Relaxed structures from a DFT study of Sc on Ga's site at the extrinsic stacking fault on (111) in GaAs (F-43m)

They can include metastable forms, forms that only their symmetry keeps from distorting, and reference structures, such as a clean host or a free molecule. Many lattices were held, and may come from another functional. Learned potentials proposed many of the starting structures, and made any amorphous part.

A periodic cell with the fault and a point defect at one site (84 As, 83 Ga and 1 Sc atoms), relaxed in r2SCAN:
168
Lattice="12.0318 -6.9465 0 0 13.8931 0 0 0 22.9622" pbc="T T T"
As 6.014 -3.473 2.437
As 10.026 -3.474 2.437
As 4.011 0 2.437
As 8.021 0.001 2.439
As 12.03 -0.002 2.436
As 2.005 3.473 2.437
As 6.017 3.475 2.436
As 10.027 3.473 2.436
As 4.009 6.946 2.44
As 8.021 6.946 2.437
As 2.005 10.418 2.437
As 0.001 -0.001 2.578
Ga 8.02 -4.631 3.255
Ga 2.025 -1.169 3.298
Ga 6.016 -1.157 3.257
Ga 10.025 -1.159 3.257
Ga 0 2.335 3.297
Ga 4.012 2.317 3.255
Ga 8.022 2.317 3.257
Ga 2.005 5.788 3.257
Ga 6.017 5.79 3.257
Ga 10.009 5.778 3.298
Ga 0 9.26 3.255
Ga 4.01 9.262 3.257
As 8.02 -4.631 5.711
As 2.021 -1.167 5.742
As 6.017 -1.16 5.713
As 10.027 -1.156 5.713
As 0 2.333 5.742
As 4.011 2.316 5.711
As 8.018 2.315 5.713
As 2.003 5.791 5.713
As 6.014 5.787 5.713
As 10.011 5.779 5.743
As -0.001 9.261 5.711
As 4.012 9.261 5.713
Ga 10.024 -5.787 6.54
Ga 8.023 -2.315 6.535
Ga 2.008 1.159 6.54
Ga 6.015 1.156 6.535
Ga 10.024 1.159 6.536
Ga 4.008 4.632 6.536
Ga 2.007 8.106 6.536
Ga 6.016 8.102 6.535
Ga 0 11.574 6.54
Ga 4.024 -2.323 6.554
Ga 0 4.646 6.554
Ga 8.008 4.624 6.554
As 10.025 -5.789 9.008
As 4.016 -2.319 9.017
As 8.022 -2.316 9.004
As 2.006 1.158 9.008
As 6.014 1.157 9.004
As 10.025 1.159 9.005
As -0.001 4.637 9.018
As 4.009 4.631 9.005
As 8.015 4.628 9.018
As 2.005 8.105 9.004
As 6.016 8.103 9.004
As 0 11.576 9.008
Ga 8.02 -4.631 9.826
Ga 2.006 -1.159 9.825
Ga 6.019 -1.157 9.827
Ga 10.022 -1.155 9.827
Ga -0.001 2.316 9.825
Ga 4.01 2.316 9.826
Ga 8.019 2.311 9.828
Ga 2.007 5.792 9.828
Ga 6.01 5.79 9.827
Ga 10.025 5.788 9.825
Ga -0.001 9.261 9.826
Ga 4.011 9.257 9.827
As 8.02 -4.63 12.277
As 2.006 -1.157 12.277
As 6.018 -1.155 12.277
As 10.024 -1.157 12.277
As 0.001 2.315 12.277
As 4.013 2.317 12.278
As 8.023 2.313 12.278
As 2.008 5.79 12.278
As 6.015 5.791 12.277
As 10.028 5.789 12.277
As 0 9.261 12.278
As 4.01 9.26 12.277
Ga 6.013 -3.471 13.095
Ga 10.027 -3.473 13.098
Ga 0.001 0 13.101
Ga 4.011 0 13.098
Ga 8.021 0 13.105
Ga 2.005 3.474 13.099
Ga 6.02 3.476 13.096
Ga 10.027 3.473 13.098
Ga 0 6.943 13.096
Ga 4.011 6.947 13.105
Ga 8.021 6.946 13.098
Ga 2.006 10.42 13.098
As 6.009 -3.468 15.561
As 10.027 -3.474 15.566
As 0.002 0 15.57
As 4.012 0.002 15.566
As 8.023 0 15.573
As 2.008 3.473 15.566
As 6.027 3.479 15.561
As 10.029 3.473 15.566
As 0.001 6.936 15.561
As 4.012 6.947 15.573
As 8.023 6.947 15.566
As 2.006 10.42 15.566
Ga 8.013 -4.625 16.371
Ga 2.008 -1.158 16.389
Ga 6.016 -1.156 16.389
Ga 10.028 -1.161 16.39
Ga 0.002 2.316 16.389
Ga 4.023 2.322 16.371
Ga 8.026 2.317 16.389
Ga 2.008 5.786 16.39
Ga 6.02 5.791 16.39
Ga 10.028 5.789 16.389
Ga 0.002 9.25 16.371
Ga 4.01 9.263 16.389
As 8.003 -4.62 18.818
As 2.008 -1.158 18.844
As 6.015 -1.156 18.844
As 10.028 -1.161 18.845
As 0.003 2.314 18.844
As 4.032 2.327 18.818
As 8.026 2.317 18.845
As 2.007 5.785 18.845
As 6.02 5.79 18.845
As 10.03 5.788 18.844
As 0.002 9.239 18.818
As 4.01 9.263 18.844
Ga 10.001 -5.773 19.63
Ga 2.036 1.173 19.631
Ga 0.003 11.545 19.631
Ga 4.012 -2.315 19.665
Ga 8.021 -2.313 19.661
Ga 6.022 1.159 19.661
Ga 10.028 1.154 19.662
Ga 0.002 4.629 19.665
Ga 4.015 4.634 19.662
Ga 8.025 4.632 19.665
Ga 2.008 8.1 19.661
Ga 6.014 8.105 19.661
As 9.918 -5.726 22.073
As 4.009 -2.314 22.123
As 8.002 -2.298 22.119
As 10.021 1.132 22.12
As 2.116 1.22 22.074
As 6.042 1.167 22.119
As 0 4.626 22.123
As 4.03 4.648 22.12
As 8.026 4.633 22.123
As 2.011 8.077 22.119
As 5.992 8.112 22.119
As 0.003 11.451 22.074
Ga 6.012 -3.471 22.942
Ga 10.001 -3.443 22.938
Sc 0.001 -0.001 22.945
Ga 4.052 0.007 22.938
Ga 8.022 0 22.945
Ga 10.015 3.436 22.937
Ga 2.032 3.503 22.938
Ga 6.022 3.477 22.942
Ga 0 6.94 22.942
Ga 4.011 6.946 22.945
Ga 7.982 6.953 22.938
Ga 2.021 10.381 22.938
